Relaxed structures from a DFT study of W on Co's site in Co (P63/mmc)

They can include metastable forms and reference structures, such as a clean host or a free molecule. Learned potentials proposed many of the starting structures, and made any amorphous part.

A periodic cell (Co95W, net moment 156.8 μB), relaxed in RPBE:
96
Lattice="10.0649 0 0 -5.0325 8.7165 0 0 0 12.2159" pbc="T T T"
W 0.003 1.454 1.013
Co 2.558 1.452 1.013
Co 5.036 1.451 1.013
Co 7.514 1.453 1.013
Co 3.781 3.635 1.013
Co 6.292 3.635 1.013
Co -1.272 3.667 1.013
Co 1.279 3.667 1.013
Co -2.51 5.814 1.013
Co 0.003 5.819 1.013
Co 2.517 5.814 1.013
Co 5.036 5.809 1.013
Co -3.751 7.959 1.013
Co -1.249 7.988 1.013
Co 1.256 7.988 1.013
Co 3.758 7.959 1.013
Co 2.512 2.902 3.038
Co 5.036 2.905 3.049
Co 7.56 2.902 3.039
Co 3.777 5.087 3.049
Co 6.295 5.087 3.049
Co 5.036 7.274 3.039
Co 1.285 0.714 3.081
Co 3.783 0.727 3.052
Co 6.289 0.727 3.052
Co 8.787 0.714 3.081
Co 0.004 2.934 3.081
Co -1.256 5.091 3.052
Co 1.263 5.091 3.052
Co -2.509 7.261 3.052
Co 0.004 7.265 3.053
Co 2.516 7.261 3.052
Co 0.004 1.454 5.074
Co 2.524 1.458 5.096
Co 5.036 1.455 5.087
Co 7.548 1.458 5.095
Co -1.26 3.635 5.095
Co 1.267 3.635 5.095
Co 3.779 3.634 5.079
Co 6.293 3.634 5.079
Co -2.513 5.812 5.087
Co 0.004 5.811 5.086
Co 2.521 5.812 5.087
Co 5.036 5.811 5.079
Co -3.772 7.985 5.095
Co -1.256 7.992 5.086
Co 1.263 7.992 5.086
Co 3.779 7.985 5.095
Co 1.263 0.727 7.12
Co 3.779 0.725 7.12
Co 6.294 0.725 7.12
Co 8.81 0.727 7.121
Co 0.004 2.908 7.121
Co 2.522 2.908 7.121
Co 5.036 2.908 7.12
Co 7.55 2.908 7.121
Co -1.253 5.088 7.121
Co 1.26 5.088 7.121
Co 3.779 5.085 7.12
Co 6.293 5.085 7.121
Co -2.51 7.266 7.121
Co 0.004 7.265 7.12
Co 2.517 7.266 7.121
Co 5.036 7.262 7.121
Co 2.525 1.458 9.146
Co 7.548 1.458 9.146
Co -1.26 3.635 9.146
Co 1.267 3.635 9.146
Co -3.772 7.985 9.146
Co 3.779 7.985 9.146
Co 0.004 1.454 9.168
Co 5.036 1.455 9.155
Co 3.779 3.634 9.163
Co 6.293 3.634 9.163
Co -2.513 5.812 9.154
Co 0.004 5.811 9.155
Co 2.521 5.812 9.155
Co 5.036 5.811 9.163
Co -1.256 7.992 9.156
Co 1.263 7.992 9.156
Co 1.285 0.714 11.161
Co 3.783 0.727 11.189
Co 6.289 0.727 11.189
Co 8.787 0.714 11.161
Co 0.004 2.934 11.161
Co 2.512 2.902 11.203
Co 5.036 2.905 11.192
Co 7.56 2.902 11.203
Co -1.256 5.091 11.189
Co 1.263 5.091 11.189
Co 3.777 5.087 11.192
Co 6.296 5.087 11.193
Co -2.509 7.261 11.189
Co 0.004 7.265 11.188
Co 2.516 7.261 11.189
Co 5.036 7.274 11.203

A periodic cell (Co95W, net moment 152.6 μB), relaxed in RPBE:
96
Lattice="10.0649 0 0 -5.0325 8.7165 0 0 0 12.2159" pbc="T T T"
Co 5.032 1.45 1.018
W 0 1.453 1.018
Co 2.555 1.452 1.018
Co 7.51 1.452 1.018
Co 3.777 3.634 1.018
Co 6.288 3.634 1.018
Co -1.276 3.666 1.018
Co 1.276 3.666 1.018
Co -2.513 5.813 1.018
Co 0 5.817 1.018
Co 2.513 5.813 1.018
Co 5.032 5.808 1.018
Co -3.754 7.957 1.018
Co -1.253 7.987 1.018
Co 1.253 7.987 1.018
Co 3.754 7.957 1.018
Co 2.508 2.901 3.044
Co 7.556 2.901 3.044
Co 5.032 7.273 3.044
Co 1.282 0.713 3.087
Co 3.78 0.726 3.057
Co 6.285 0.726 3.057
Co 8.783 0.713 3.087
Co 0 2.933 3.087
Co 5.032 2.904 3.055
Co -1.26 5.089 3.057
Co 1.26 5.089 3.057
Co 3.773 5.085 3.055
Co 6.292 5.085 3.055
Co -2.513 7.26 3.057
Co 0 7.264 3.058
Co 2.513 7.26 3.057
Co 0 1.453 5.079
Co 2.521 1.457 5.101
Co 5.032 1.454 5.093
Co 7.544 1.457 5.101
Co -1.264 3.634 5.101
Co 1.264 3.634 5.101
Co 3.776 3.633 5.084
Co 6.289 3.633 5.084
Co -2.517 5.811 5.093
Co 0 5.81 5.091
Co 2.517 5.811 5.093
Co 5.032 5.809 5.084
Co -3.775 7.984 5.101
Co -1.259 7.991 5.091
Co 1.259 7.991 5.091
Co 3.775 7.984 5.101
Co 1.258 0.726 7.126
Co 3.775 0.724 7.126
Co 6.29 0.724 7.126
Co 8.807 0.726 7.126
Co 0 2.906 7.126
Co 2.519 2.907 7.126
Co 5.032 2.907 7.126
Co 7.546 2.907 7.126
Co -1.256 5.086 7.126
Co 1.256 5.086 7.126
Co 3.775 5.084 7.126
Co 6.29 5.084 7.126
Co -2.514 7.264 7.126
Co 0 7.264 7.126
Co 2.514 7.264 7.126
Co 5.032 7.261 7.126
Co 0 1.453 9.173
Co 2.521 1.457 9.151
Co 5.032 1.454 9.159
Co 7.544 1.457 9.151
Co -1.264 3.634 9.151
Co 1.264 3.634 9.151
Co 3.776 3.633 9.168
Co 6.289 3.633 9.168
Co -2.517 5.811 9.159
Co 0 5.81 9.16
Co 2.517 5.811 9.159
Co 5.032 5.809 9.168
Co -3.775 7.984 9.151
Co -1.259 7.991 9.16
Co 1.259 7.991 9.16
Co 3.775 7.984 9.151
Co 1.282 0.713 11.165
Co 3.78 0.726 11.194
Co 6.285 0.726 11.194
Co 8.783 0.713 11.165
Co 0 2.933 11.165
Co 2.508 2.901 11.208
Co 5.032 2.904 11.197
Co 7.556 2.901 11.208
Co -1.26 5.089 11.194
Co 1.26 5.089 11.194
Co 3.773 5.085 11.197
Co 6.292 5.085 11.197
Co -2.513 7.26 11.194
Co 0 7.264 11.194
Co 2.513 7.26 11.194
Co 5.032 7.273 11.208

A periodic cell (Co95W, net moment 145.1 μB), relaxed in PBEsol:
96
Lattice="9.825 0 0 -4.9125 8.5087 0 0 0 11.9028" pbc="T T T"
W 0 1.418 0.992
Co 2.497 1.418 0.992
Co 4.912 1.415 0.992
Co 7.328 1.418 0.992
Co 3.687 3.547 0.992
Co 6.138 3.547 0.992
Co -1.248 3.581 0.992
Co 1.248 3.581 0.992
Co -2.453 5.674 0.992
Co 0 5.677 0.992
Co 2.453 5.674 0.992
Co 4.912 5.669 0.992
Co -3.664 7.764 0.992
Co -1.224 7.797 0.992
Co 1.224 7.797 0.992
Co 3.664 7.764 0.992
Co 1.254 0.694 3.009
Co 3.69 0.708 2.98
Co 6.135 0.708 2.98
Co 8.571 0.694 3.009
Co 2.449 2.832 2.968
Co 4.912 2.835 2.976
Co 7.376 2.832 2.968
Co 0 2.866 3.009
Co -1.23 4.968 2.98
Co 1.23 4.968 2.98
Co 3.683 4.964 2.976
Co 6.142 4.964 2.976
Co -2.453 7.086 2.98
Co 0 7.091 2.979
Co 2.453 7.086 2.98
Co 4.912 7.099 2.968
Co 0 1.418 4.953
Co 2.461 1.422 4.97
Co 4.912 1.42 4.962
Co 7.364 1.422 4.97
Co -1.234 3.548 4.97
Co 1.234 3.548 4.97
Co 3.685 3.546 4.954
Co 6.14 3.546 4.954
Co -2.458 5.672 4.962
Co 0 5.671 4.961
Co 2.458 5.672 4.962
Co 4.912 5.672 4.954
Co -3.685 7.793 4.97
Co -1.229 7.8 4.961
Co 1.229 7.8 4.961
Co 3.685 7.793 4.97
Co 1.228 0.709 6.943
Co 3.686 0.707 6.943
Co 6.139 0.707 6.943
Co 8.597 0.709 6.943
Co 0 2.836 6.943
Co 2.459 2.838 6.943
Co 4.912 2.838 6.943
Co 7.366 2.838 6.943
Co -1.227 4.965 6.943
Co 1.227 4.965 6.943
Co 3.686 4.962 6.943
Co 6.139 4.962 6.943
Co -2.454 7.09 6.943
Co 0 7.091 6.943
Co 2.454 7.09 6.943
Co 4.912 7.088 6.943
Co 0 1.418 8.934
Co 2.461 1.422 8.917
Co 4.912 1.42 8.925
Co 7.364 1.422 8.917
Co -1.234 3.548 8.917
Co 1.234 3.548 8.917
Co 3.685 3.546 8.932
Co 6.14 3.546 8.932
Co -2.458 5.672 8.925
Co 0 5.671 8.925
Co 2.458 5.672 8.925
Co 4.912 5.672 8.932
Co -3.685 7.793 8.917
Co -1.229 7.8 8.925
Co 1.229 7.8 8.925
Co 3.685 7.793 8.917
Co 1.254 0.694 10.877
Co 3.69 0.708 10.906
Co 6.135 0.708 10.906
Co 8.571 0.694 10.877
Co 2.449 2.832 10.918
Co 4.912 2.835 10.911
Co 7.376 2.832 10.918
Co 0 2.866 10.877
Co -1.23 4.968 10.906
Co 1.23 4.968 10.906
Co 3.683 4.964 10.911
Co 6.142 4.964 10.911
Co -2.453 7.086 10.906
Co 0 7.091 10.908
Co 2.453 7.086 10.906
Co 4.912 7.099 10.918
